Relaxed crystal structures

Tl2MgO4 (P4122), relaxed in r2SCAN:
{"group": "P4_122", "cell": {"a": 6.469, "c": 9.133}, "sites": [["Mg", "4a", 0, 0.2352, 0], ["Tl", "4b", 0.5, 0.2335, 0], ["Tl", "4c", 0.2459, 0.2459, 0.375], ["O", "8d", -0.0154, 0.2341, 0.2293], ["O", "8d", 0.5323, 0.2359, 0.2489]]}

PbZn2O4 (R-3), relaxed in r2SCAN:
{"group": "R-3", "cell": {"a": 14.654, "c": 9.76}, "sites": [["Zn", "18f", 0.0591, 0.243, 0.0824], ["Zn", "18f", 0.0339, 0.2117, 0.4008], ["Pb", "18f", 0.0477, 0.2484, 0.7476], ["O", "18f", -0.0092, 0.3437, 0.6701], ["O", "18f", 0.1357, 0.239, 0.9142], ["O", "18f", 0.1087, 0.2237, 0.5669], ["O", "18f", 0.1064, 0.2039, 0.2395]]}

Zn2ZrO4 (R-3), relaxed in r2SCAN:
{"group": "R-3", "cell": {"a": 14.519, "c": 9.278}, "sites": [["Zn", "18f", 0.0587, 0.2373, 0.0774], ["Zn", "18f", 0.0294, 0.2103, 0.3935], ["Zr", "18f", 0.0471, 0.2587, 0.7477], ["O", "18f", -0.0041, 0.3496, 0.6404], ["O", "18f", 0.1395, 0.2391, 0.9043], ["O", "18f", 0.1019, 0.2223, 0.5753], ["O", "18f", 0.1237, 0.2163, 0.2406]]}

Li2PoO4 (P4122), relaxed in r2SCAN:
{"group": "P4_122", "cell": {"a": 6.167, "c": 8.622}, "sites": [["Li", "4a", 0, 0.1962, 0], ["Po", "4b", 0.5, 0.2169, 0], ["Li", "4c", 0.2534, 0.2534, 0.375], ["O", "8d", -0.0116, 0.2569, 0.2491], ["O", "8d", 0.5241, 0.2657, 0.239]]}

Na2PoO4 (Pbcn), relaxed in r2SCAN:
{"group": "Pbcn", "cell": {"a": 5.815, "b": 12.348, "c": 5.499}, "sites": [["Po", "4c", 0, 0.0747, 0.25], ["Na", "4c", 0, 0.3561, 0.25], ["Na", "4c", 0, 0.7777, 0.25], ["O", "8d", 0.1874, -0.0528, 0.4255], ["O", "8d", 0.2043, 0.1828, 0.3995]]}

Na2TeO4 (Pbcn), relaxed in revTPSS:
{"group": "Pbcn", "cell": {"a": 5.823, "b": 12.227, "c": 5.247}, "sites": [["Te", "4c", 0, 0.0716, 0.25], ["Na", "4c", 0, 0.3593, 0.25], ["Na", "4c", 0, 0.7752, 0.25], ["O", "8d", 0.1782, -0.0506, 0.4278], ["O", "8d", 0.2016, 0.1744, 0.3874]]}

Na2CrO4 (Cmcm), relaxed in revTPSS:
{"group": "Cmcm", "cell": {"a": 5.933, "b": 9.307, "c": 7.148}, "sites": [["Na", "4c", 0, 0.183, 0.25], ["Na", "4b", 0, 0.5, 0], ["Cr", "4c", 0, 0.8535, 0.25], ["O", "8g", 0.2277, 0.9577, 0.25], ["O", "8f", 0, 0.7509, 0.0632]]}
